Relaxed structures from a DFT study of an N vacancy near the interface of SiO2 on Si3N4

They can include metastable forms and reference structures, such as a clean host or a free molecule. Learned potentials proposed many of the starting structures, and made any amorphous part.

A periodic cell (H11N80O75Si97, charge +1), relaxed in HSE06:
263
Lattice="11.3 0 0 0 11.3 0 0.0291 0.0511 25.4063" pbc="T T T"
O 6.329 10.148 0.125
Si 6.887 8.626 0.236
N 1.822 6.49 0.343
Si 3.238 9.743 0.293
O 10.511 10.592 0.336
O 9.03 5.91 0.368
N 10.745 7.881 0.441
Si 9.672 2.268 0.702
O 5.01 5.935 0.799
N 4.216 8.383 0.805
N 1.701 9.283 0.873
O 11.114 2.973 0.965
Si 1.18 2.043 1.07
Si 6.147 4.817 1.085
N 3.806 11.159 1.071
N 8.329 3.106 1.283
Si 3.508 3.85 1.321
Si 5.539 10.923 1.264
Si 10.037 6.627 1.407
N 6.301 1.049 1.604
O 2.585 2.562 1.683
N 5.116 3.529 1.721
N 6.65 7.973 1.828
N 9.303 0.893 1.85
Si 10.651 11.138 1.887
N 11.239 5.53 2
Si 1.558 6.155 1.963
Si 7.806 1.608 2.066
N 0.704 0.899 2.223
N 2.748 4.985 2.333
N 7.137 5.295 2.432
Si 5.058 8.435 2.364
Si 1.336 9.209 2.568
Si 5.551 2.17 2.703
Si 8.065 3.905 2.788
N 5.234 10.074 2.785
Si 7.425 6.936 2.947
N 9.18 7.113 2.903
H 10.309 9.067 2.941
N 11.018 9.789 2.869
Si 3.786 11.037 2.859
N 1.509 7.561 3.078
N 7.106 2.557 3.402
Si 11.017 4.629 3.441
H 3.663 6.905 3.479
N 2.418 10.201 3.502
N 4.336 1.28 3.607
N 0.911 3.438 3.739
N 9.526 3.863 3.718
N 4.436 7.515 3.693
Si 0.741 1.709 3.827
Si 2.413 4.254 3.836
H 9.746 1.812 4.091
N 10.514 1.299 4.488
Si 9.691 6.717 4.533
N 11.198 6.002 4.641
N 6.868 7.38 4.585
N 2.443 5.676 4.729
Si 1.375 6.928 4.715
N 1.998 1.157 4.896
N 3.471 3.54 4.979
Si 3.561 1.877 5.066
N 8.487 5.551 5.14
Si 1.941 10.732 5.084
H 7.487 2.448 5.152
Si 5.281 7.231 5.154
Si 9.088 4.01 5.43
N 0.394 10.438 5.711
Si 10.349 0.318 5.813
N 8.127 2.692 5.922
Si 3.338 4.995 5.948
Si 7.827 6.849 5.925
N 9.311 7.777 5.858
N 4.884 5.699 6.023
N 1.898 7.694 6.215
N 3.099 10.148 6.241
H 5.629 10.705 6.174
H 10.936 4.941 6.332
N 8.998 10.673 6.295
N 4.238 1.528 6.628
N 10.26 4.241 6.617
N 5.112 8.306 6.554
Si 3.395 8.525 6.795
Si 4.396 11.117 6.838
Si 9.362 9.076 6.904
N 10.78 0.838 7.376
N 2.304 5.139 7.372
Si 5.827 5.28 7.406
N 7.036 6.562 7.399
Si 0.443 10.658 7.41
Si 7.497 2.487 7.486
N 6.095 3.548 7.566
Si 1.876 6.779 7.731
Si 8.056 10.889 7.746
N 6.867 0.849 7.837
Si 6.37 8.145 7.85
N 7.757 9.162 7.763
Si 4.715 2.55 8.007
N 10.832 9.307 7.974
Si 10.279 3.801 8.227
N 1.679 0.256 8.254
N 3.22 7.665 8.313
N 0.586 3.133 8.366
Si 0.531 1.482 8.499
N 8.927 2.746 8.495
Si 1.986 4.032 8.631
N 4.359 10.801 8.555
N 4.947 5.509 8.841
N 3.281 3.013 8.853
N 0.648 6.984 8.95
Si 5.744 0.369 9.137
N 8.882 11.209 9.236
Si 0.34 8.635 9.3
Si 4.342 6.985 9.428
Si 2.805 10.979 9.394
N 10.245 4.889 9.546
N 5.654 8.128 9.464
Si 9.33 1.533 9.618
N 5.232 1.886 9.595
H 5.341 4.957 9.594
H 9.33 5.17 9.866
N 1.843 9.572 9.874
N 11.041 1.288 10.089
N 1.72 4.823 10.141
Si 0.277 5.758 10.169
Si 3.695 2.179 10.336
N 6.45 10.661 10.286
Si 8.004 11.206 10.693
Si 5.871 9.14 10.827
H 8.867 7.173 10.93
N 10.994 8.773 10.897
N 8.326 1.628 10.994
N 3.88 6.457 11.015
Si 2.936 4.98 11.317
Si 1.277 9.255 11.443
Si 11.304 0.694 11.604
N 3.642 3.39 11.667
Si 10.019 7.612 11.731
N 11.189 6.306 11.789
O 7.051 8.766 11.913
N 4.473 9.148 11.898
N 0.969 10.778 12.238
Si 3.785 7.6 12.296
N 8.612 10.839 12.284
N 2.073 8.042 12.407
Si 8.788 1.265 12.576
O 2.232 5.415 12.736
N 10.473 1.592 12.773
Si 1.164 6.628 12.898
O 5.54 4.655 12.96
Si 7.379 9.933 13.031
N 6.02 11.046 13.055
Si 4.415 3.494 13.265
N 9.57 8.186 13.284
Si 4.564 10.194 13.316
O 3.209 11.086 13.509
H 10.206 8.903 13.614
O 7.798 1.744 13.748
O 5.178 2.151 13.676
N 4.647 7.008 13.73
O 7.427 6.71 13.825
Si 1.652 10.781 13.832
Si 5.988 5.905 13.899
Si 6.322 1.113 14.038
Si 11.276 1.908 14.237
O 1.077 3.069 14.189
O 0.787 6.891 14.462
Si 8.368 7.897 14.482
O 0.795 0.565 14.616
O 3.47 3.76 14.599
O 1.399 9.434 14.643
N 7.505 9.394 14.659
N 4.787 9.499 14.893
Si 4.469 7.866 15.219
O 10.171 2.238 15.323
O 6.203 5.14 15.315
Si 2.142 3.282 15.423
Si 1.467 8.02 15.429
O 6.283 0.464 15.525
Si 6.215 10.12 15.667
O 2.984 7.607 15.761
O 9.085 7.693 15.909
O 2.336 1.853 16.222
O 5.566 7.36 16.317
O 1.426 4.332 16.468
Si 6.286 5.944 16.714
Si 10.188 1.988 16.917
O 10.426 5.746 16.858
O 0.786 8.232 16.863
O 8.703 1.505 17.218
Si 9.246 6.778 17.236
O 0.045 0.946 17.3
O 6.089 9.898 17.274
Si 1.651 0.88 17.388
O 7.76 6.117 17.355
Si 0.146 4.649 17.459
O 1.933 10.56 17.461
O 10.539 3.341 17.684
O 5.417 5.081 17.717
Si 1.19 9.235 18.093
O 4.65 2.756 18.373
Si 7.91 1.756 18.592
O 7.228 3.222 18.598
O 9.618 7.531 18.631
O 6.782 0.66 18.722
O 2.241 1.556 18.73
Si 5.756 3.885 18.734
O 11.07 9.689 18.724
Si 5.787 10.725 18.651
O 4.334 0.123 18.786
O 0.581 5.133 18.917
Si 3.803 1.614 19.147
O 2.074 8.384 19.176
Si 9.947 8.851 19.541
O 8.991 1.488 19.746
O 8.536 9.588 19.775
O 6.008 9.81 19.969
O 5.708 4.623 20.158
O 3.832 6.574 20.213
Si 0.734 4.979 20.52
Si 2.498 7.475 20.478
O 3.904 2.1 20.678
O 1.836 3.814 20.721
O 1.315 6.446 20.944
Si 7.356 9.833 20.877
O 10.582 8.747 21.043
Si 4.83 5.616 21.081
Si 8.944 0.98 21.28
O 10.651 4.543 21.3
Si 3.126 3.244 21.512
O 7.644 11.311 21.528
O 10.22 0.054 21.616
O 2.874 8.474 21.704
O 3.986 4.543 21.96
O 5.803 6.52 21.974
O 7.282 8.691 22.017
O 8.962 2.398 22.064
Si 10.83 9.952 22.134
O 1.108 10.262 22.352
Si 10.045 3.545 22.471
O 2.662 2.464 22.82
Si 6.821 7.384 22.875
O 11.293 2.683 23.002
Si 2.188 9.22 22.954
O 8.103 6.472 23.277
O 10.14 9.459 23.503
Si 1.412 2.946 23.687
O 9.344 4.322 23.709
O 1.459 4.624 23.757
O 1.286 8.158 23.79
O 3.692 6.551 24.005
O 3.224 9.841 24.049
Si 8.351 5.364 24.444
N 6.129 7.779 24.393
Si 2.554 5.512 24.578
H 9.597 1.817 24.743
O 1.511 1.895 24.918
O 6.939 4.776 25.029
Si 4.719 7.171 25.133
Si 9.975 9.273 25.093
O 3.37 4.247 25.181
Si 1.097 8.005 25.381
O 8.462 8.879 25.363

A periodic cell (H11N80O75Si97, net moment 1 μB), relaxed in HSE06:
263
Lattice="11.3 0 0 0 11.3 0 0.0291 0.0511 25.4063" pbc="T T T"
O 6.325 10.143 0.126
Si 6.884 8.62 0.238
N 1.816 6.481 0.347
Si 3.235 9.735 0.297
O 10.508 10.585 0.333
O 9.024 5.908 0.365
N 10.741 7.872 0.438
Si 9.665 2.26 0.701
O 5.009 5.927 0.796
N 4.213 8.375 0.806
N 1.698 9.274 0.874
O 11.111 2.962 0.955
Si 1.177 2.033 1.068
Si 6.145 4.809 1.087
N 3.803 11.151 1.072
N 8.328 3.103 1.286
Si 3.503 3.841 1.322
Si 5.535 10.916 1.267
Si 10.033 6.62 1.41
N 6.297 1.044 1.602
O 2.582 2.551 1.677
N 5.112 3.521 1.719
N 9.295 0.884 1.84
N 6.647 7.965 1.826
Si 10.646 11.132 1.888
N 11.231 5.518 2.002
Si 1.55 6.144 1.968
Si 7.801 1.604 2.069
N 0.7 0.889 2.218
N 2.739 4.973 2.332
N 7.134 5.289 2.43
Si 5.056 8.426 2.369
Si 1.332 9.201 2.572
Si 5.546 2.162 2.706
Si 8.061 3.9 2.796
N 5.231 10.066 2.785
N 9.176 7.114 2.897
H 10.303 9.06 2.946
N 11.012 9.779 2.862
Si 3.782 11.029 2.864
Si 7.421 6.93 2.952
N 1.503 7.552 3.078
N 7.099 2.552 3.401
Si 11.009 4.621 3.45
H 3.651 6.904 3.481
N 2.414 10.193 3.5
N 4.334 1.272 3.607
N 0.904 3.427 3.736
N 9.519 3.853 3.726
N 4.433 7.504 3.691
Si 0.736 1.697 3.83
Si 2.406 4.243 3.84
H 9.751 1.84 4.119
N 10.507 1.28 4.475
Si 9.685 6.715 4.53
N 11.191 5.996 4.638
N 6.86 7.389 4.579
N 2.44 5.666 4.726
Si 1.373 6.92 4.723
N 1.998 1.147 4.888
N 3.468 3.531 4.974
Si 3.559 1.868 5.075
N 8.464 5.556 5.107
Si 1.937 10.722 5.091
H 7.466 2.446 5.171
Si 5.277 7.223 5.158
Si 9.062 4.02 5.441
N 0.391 10.426 5.705
Si 10.345 0.305 5.811
N 8.109 2.697 5.931
Si 3.341 4.988 5.947
Si 7.819 6.851 5.921
N 9.307 7.769 5.852
N 4.891 5.683 6.012
N 1.898 7.685 6.212
N 3.103 10.139 6.232
H 5.625 10.698 6.17
N 8.99 10.662 6.285
H 10.873 4.995 6.368
N 4.235 1.52 6.63
N 10.2 4.29 6.643
N 5.107 8.294 6.553
Si 3.392 8.521 6.8
Si 4.396 11.109 6.845
Si 9.363 9.07 6.905
N 10.781 0.835 7.358
N 2.325 5.138 7.37
Si 5.824 5.265 7.41
N 7.031 6.55 7.391
Si 0.435 10.656 7.415
Si 7.498 2.475 7.509
N 6.089 3.535 7.583
Si 1.877 6.77 7.735
N 7.75 9.147 7.748
Si 8.052 10.88 7.748
N 6.857 0.838 7.842
Si 6.368 8.134 7.854
Si 4.707 2.534 8.028
N 10.832 9.29 7.957
N 1.679 0.258 8.236
Si 10.268 3.788 8.237
N 0.592 3.149 8.282
N 3.216 7.662 8.312
Si 0.526 1.496 8.493
N 8.93 2.717 8.499
Si 1.982 4.025 8.622
N 4.354 10.78 8.555
N 4.94 5.505 8.839
N 3.267 2.996 8.858
N 0.638 6.958 8.935
Si 5.739 0.35 9.15
N 8.892 11.175 9.219
Si 0.329 8.616 9.297
Si 4.337 6.98 9.432
Si 2.784 10.959 9.391
N 5.651 8.117 9.463
Si 9.368 1.493 9.624
N 5.206 1.86 9.609
H 5.319 4.943 9.591
N 10.242 4.866 9.563
N 1.812 9.558 9.864
N 11.047 1.324 10.043
H 9.347 5.009 10.005
N 1.722 4.812 10.135
Si 0.273 5.741 10.173
N 6.464 10.637 10.28
Si 3.655 2.154 10.351
Si 8.031 11.174 10.689
Si 5.864 9.131 10.831
H 8.849 7.121 10.942
N 10.966 8.733 10.874
N 8.347 1.586 10.985
N 3.873 6.457 11.015
Si 2.934 4.972 11.32
Si 1.219 9.29 11.448
Si 0.41 1.053 11.591
N 3.659 3.393 11.665
Si 10.006 7.586 11.721
N 11.181 6.281 11.793
O 7.029 8.741 11.923
N 4.46 9.154 11.892
N 0.937 10.774 12.235
Si 3.758 7.613 12.288
N 8.622 10.791 12.275
N 2.049 8.045 12.391
Si 8.88 1.212 12.548
N 10.52 1.644 12.74
O 2.231 5.417 12.735
Si 1.159 6.632 12.892
O 5.543 4.673 12.952
Si 7.375 9.929 13.016
N 6.02 11.042 13.045
Si 4.435 3.492 13.257
N 9.576 8.172 13.276
Si 4.556 10.209 13.31
H 10.15 8.969 13.528
O 3.22 11.109 13.516
O 7.858 1.692 13.718
O 5.238 2.173 13.665
N 4.638 7.021 13.728
O 7.428 6.709 13.841
Si 1.642 10.797 13.788
Si 5.979 5.92 13.895
Si 6.37 1.112 14.007
Si 11.286 1.929 14.209
O 1.062 3.123 14.236
O 0.796 6.898 14.462
Si 8.377 7.903 14.474
O 0.836 0.604 14.61
O 3.49 3.746 14.598
O 1.421 9.461 14.649
N 7.512 9.395 14.651
N 4.793 9.51 14.89
Si 4.468 7.881 15.214
O 10.178 2.217 15.316
O 6.183 5.148 15.314
Si 2.157 3.296 15.431
Si 1.473 8.043 15.411
O 6.309 0.473 15.505
Si 6.227 10.132 15.645
O 2.986 7.623 15.769
O 9.09 7.7 15.909
O 2.355 1.872 16.243
O 5.561 7.37 16.322
O 1.47 4.354 16.499
Si 6.284 5.955 16.706
Si 10.206 1.983 16.9
O 10.433 5.746 16.859
O 0.788 8.24 16.854
O 8.721 1.51 17.228
Si 9.25 6.778 17.224
O 0.055 0.94 17.31
O 7.763 6.117 17.346
O 6.107 9.914 17.261
Si 1.661 0.883 17.382
Si 0.163 4.654 17.453
O 1.946 10.562 17.473
O 10.565 3.338 17.669
O 5.429 5.093 17.726
Si 1.195 9.236 18.082
O 4.66 2.762 18.377
Si 7.925 1.762 18.593
O 7.239 3.227 18.607
O 9.617 7.528 18.629
Si 5.801 10.731 18.635
O 6.796 0.666 18.734
O 2.247 1.55 18.737
Si 5.767 3.89 18.732
O 11.077 9.687 18.726
O 4.35 0.129 18.783
O 0.569 5.138 18.924
Si 3.809 1.616 19.141
O 2.07 8.38 19.176
Si 9.953 8.846 19.534
O 8.999 1.494 19.757
O 8.544 9.588 19.777
O 6.015 9.81 19.956
O 5.713 4.62 20.163
O 3.829 6.57 20.211
Si 0.729 4.978 20.52
Si 2.494 7.472 20.473
O 3.907 2.1 20.677
O 1.83 3.81 20.724
Si 7.358 9.83 20.869
O 1.315 6.441 20.951
O 10.583 8.74 21.041
Si 4.827 5.613 21.078
Si 8.945 0.976 21.283
O 10.648 4.539 21.306
Si 3.124 3.241 21.507
O 7.645 11.305 21.529
O 10.22 0.049 21.624
O 2.872 8.468 21.704
O 3.982 4.542 21.958
O 5.796 6.519 21.976
O 7.277 8.687 22.011
O 8.959 2.391 22.076
Si 10.829 9.943 22.133
O 1.106 10.254 22.356
Si 10.044 3.54 22.475
O 2.661 2.461 22.817
Si 6.816 7.382 22.873
O 11.293 2.678 23.005
Si 2.186 9.21 22.955
O 8.096 6.467 23.275
O 10.139 9.447 23.502
Si 1.412 2.94 23.688
O 9.342 4.321 23.71
O 1.457 4.618 23.759
O 1.286 8.148 23.792
O 3.688 6.545 24.008
O 3.221 9.832 24.051
Si 8.345 5.36 24.444
N 6.125 7.776 24.391
Si 2.551 5.505 24.582
H 9.583 1.817 24.739
O 1.512 1.887 24.915
O 6.935 4.769 25.027
Si 4.717 7.165 25.135
Si 9.973 9.265 25.093
O 3.368 4.24 25.181
Si 1.094 7.997 25.384
O 8.458 8.874 25.358

A periodic cell (H11N80O75Si97, charge -1), relaxed in HSE06:
263
Lattice="11.3 0 0 0 11.3 0 0.0291 0.0511 25.4063" pbc="T T T"
O 6.313 10.137 0.137
Si 6.871 8.616 0.25
Si 3.223 9.722 0.309
O 10.495 10.579 0.332
O 9.011 5.905 0.366
N 1.799 6.469 0.358
N 10.726 7.862 0.438
Si 9.645 2.253 0.705
O 5.001 5.916 0.796
N 4.2 8.364 0.817
O 11.094 2.952 0.947
N 1.684 9.263 0.877
Si 1.16 2.024 1.07
Si 6.136 4.796 1.092
N 3.789 11.141 1.078
N 8.313 3.099 1.297
Si 3.487 3.832 1.333
Si 5.52 10.908 1.28
Si 10.016 6.613 1.42
N 6.28 1.037 1.61
O 2.567 2.54 1.677
N 5.097 3.512 1.723
N 9.273 0.873 1.833
N 6.633 7.957 1.832
Si 10.628 11.126 1.892
N 11.209 5.507 2.013
Si 1.529 6.133 1.983
Si 7.784 1.6 2.077
N 0.682 0.881 2.216
N 2.718 4.96 2.34
N 7.121 5.282 2.432
Si 5.042 8.415 2.383
Si 1.316 9.19 2.579
Si 5.527 2.152 2.718
Si 8.046 3.893 2.812
N 5.215 10.057 2.792
N 9.159 7.115 2.897
N 10.994 9.768 2.856
Si 3.765 11.022 2.876
Si 7.405 6.921 2.966
H 10.282 9.053 2.955
N 1.486 7.542 3.088
N 7.081 2.545 3.406
Si 10.987 4.614 3.471
H 3.622 6.905 3.489
N 2.395 10.186 3.497
N 4.317 1.262 3.617
N 0.882 3.416 3.74
N 9.499 3.841 3.746
N 4.417 7.487 3.696
Si 0.716 1.684 3.838
Si 2.386 4.23 3.852
H 9.738 1.858 4.15
N 10.483 1.258 4.466
Si 9.664 6.716 4.535
N 11.169 5.993 4.645
N 6.834 7.391 4.581
N 2.421 5.652 4.735
Si 1.358 6.91 4.742
N 1.98 1.132 4.886
N 3.449 3.516 4.978
Si 3.541 1.854 5.1
N 8.429 5.561 5.079
Si 1.92 10.707 5.1
H 7.415 2.461 5.197
Si 5.256 7.207 5.172
Si 9.018 4.032 5.464
N 0.371 10.402 5.697
Si 10.327 0.283 5.809
Si 7.794 6.847 5.925
N 9.283 7.762 5.854
N 8.055 2.72 5.952
Si 3.327 4.972 5.96
N 4.881 5.66 6.016
H 5.616 10.713 6.092
N 1.887 7.673 6.225
N 3.103 10.12 6.21
N 8.962 10.655 6.281
H 10.785 5.065 6.415
N 4.212 1.504 6.647
N 5.092 8.279 6.557
N 10.12 4.352 6.682
Si 3.381 8.516 6.818
Si 4.407 11.088 6.826
Si 9.34 9.066 6.912
N 10.773 0.828 7.339
N 2.325 5.124 7.38
Si 5.798 5.237 7.431
N 7.008 6.53 7.392
Si 0.417 10.642 7.418
Si 7.459 2.465 7.541
N 6.039 3.505 7.636
Si 1.87 6.751 7.749
N 7.726 9.135 7.741
Si 8.021 10.874 7.751
N 6.823 0.83 7.865
Si 6.35 8.119 7.864
N 10.806 9.271 7.947
Si 4.645 2.496 8.102
N 1.676 0.235 8.209
N 0.561 3.163 8.228
Si 10.234 3.787 8.256
N 3.213 7.64 8.319
Si 0.536 1.501 8.461
N 8.912 2.699 8.496
N 4.37 10.701 8.51
Si 1.948 4.015 8.633
N 3.179 2.935 8.883
N 4.915 5.488 8.855
N 0.607 6.929 8.921
Si 5.692 0.322 9.171
N 8.891 11.155 9.197
Si 0.312 8.595 9.288
Si 2.787 10.918 9.38
Si 4.329 6.968 9.452
N 5.653 8.094 9.476
Si 9.402 1.463 9.602
H 5.268 4.904 9.603
N 10.219 4.854 9.595
N 5.079 1.79 9.665
N 1.789 9.506 9.804
N 11.064 1.334 9.996
N 1.716 4.817 10.144
H 9.382 4.839 10.157
Si 0.26 5.731 10.185
N 6.475 10.62 10.278
Si 3.438 2.055 10.413
Si 8.044 11.174 10.676
Si 5.884 9.118 10.838
N 10.961 8.738 10.868
N 8.381 1.575 10.965
N 3.873 6.455 11.032
H 8.846 7.122 10.958
Si 2.934 4.958 11.336
Si 1.223 9.328 11.414
Si 0.665 1.262 11.486
N 3.683 3.41 11.672
Si 10.011 7.595 11.719
N 11.179 6.286 11.8
O 7.057 8.737 11.928
N 4.488 9.151 11.902
N 1.034 10.834 12.159
N 8.676 10.78 12.247
Si 3.757 7.624 12.292
N 2.053 8.063 12.37
Si 8.989 1.206 12.503
N 10.618 1.692 12.662
O 2.229 5.433 12.745
Si 1.168 6.657 12.881
O 5.579 4.698 12.953
Si 7.426 9.94 12.999
N 6.072 11.051 13.033
Si 4.474 3.5 13.23
N 9.599 8.177 13.283
Si 4.602 10.228 13.297
H 10.165 8.986 13.515
O 3.288 11.147 13.514
O 5.319 2.206 13.647
O 7.946 1.676 13.677
N 4.646 7.035 13.743
Si 1.696 10.837 13.715
Si 5.989 5.939 13.902
O 7.441 6.729 13.87
Si 6.446 1.133 13.969
Si 0.034 1.946 14.149
O 1.062 3.18 14.271
O 0.82 6.939 14.457
Si 8.402 7.924 14.477
O 0.916 0.647 14.565
O 3.534 3.739 14.592
N 7.557 9.422 14.645
O 1.462 9.511 14.614
N 4.84 9.534 14.885
Si 4.493 7.912 15.218
O 10.198 2.154 15.261
O 6.19 5.166 15.327
Si 2.194 3.322 15.424
Si 1.499 8.1 15.382
O 6.37 0.506 15.481
Si 6.272 10.169 15.62
O 3.007 7.684 15.779
O 9.11 7.729 15.919
O 2.383 1.901 16.252
O 5.576 7.392 16.34
O 1.535 4.393 16.509
Si 6.305 5.979 16.709
Si 10.235 1.979 16.845
O 10.471 5.774 16.85
O 0.797 8.29 16.826
O 8.75 1.532 17.221
Si 9.278 6.793 17.218
O 6.151 9.952 17.243
O 0.078 0.945 17.3
O 7.792 6.13 17.343
Si 1.685 0.903 17.369
Si 0.2 4.668 17.422
O 1.975 10.582 17.485
O 10.598 3.35 17.585
O 5.465 5.119 17.749
Si 1.21 9.256 18.068
O 4.689 2.782 18.388
Si 7.962 1.78 18.587
O 7.272 3.244 18.623
O 9.644 7.532 18.633
Si 5.833 10.755 18.617
O 6.829 0.688 18.741
O 2.268 1.564 18.734
Si 5.798 3.908 18.742
O 11.095 9.7 18.732
O 4.381 0.151 18.773
O 0.564 5.119 18.919
Si 3.829 1.633 19.135
O 2.072 8.381 19.166
Si 9.975 8.851 19.533
O 9.032 1.499 19.755
O 8.562 9.587 19.784
O 6.034 9.822 19.936
O 5.728 4.627 20.181
O 3.825 6.569 20.209
Si 0.725 4.973 20.511
Si 2.488 7.472 20.463
O 3.913 2.107 20.678
O 1.825 3.808 20.728
O 1.31 6.439 20.938
Si 7.366 9.833 20.862
O 10.599 8.743 21.044
Si 4.825 5.616 21.08
Si 8.955 0.978 21.279
O 10.645 4.54 21.304
Si 3.122 3.241 21.507
O 7.654 11.308 21.523
O 10.226 0.051 21.637
O 2.86 8.462 21.704
O 3.977 4.544 21.957
O 5.78 6.531 21.982
O 7.268 8.694 22.01
O 8.957 2.392 22.075
Si 10.83 9.941 22.143
O 1.106 10.252 22.378
Si 10.04 3.543 22.475
O 2.657 2.462 22.818
Si 6.805 7.39 22.879
O 11.287 2.68 23.005
Si 2.181 9.196 22.965
O 8.082 6.469 23.277
O 10.131 9.438 23.505
Si 1.407 2.939 23.691
O 9.332 4.326 23.704
O 1.451 4.616 23.761
O 1.278 8.133 23.797
O 3.675 6.541 24.018
O 3.218 9.814 24.06
Si 8.332 5.359 24.446
N 6.113 7.776 24.397
Si 2.539 5.501 24.595
H 9.554 1.821 24.739
O 1.503 1.883 24.914
O 6.925 4.76 25.026
Si 4.707 7.159 25.144
Si 9.961 9.257 25.097
O 3.354 4.233 25.19
Si 1.08 7.985 25.391
O 8.444 8.871 25.356
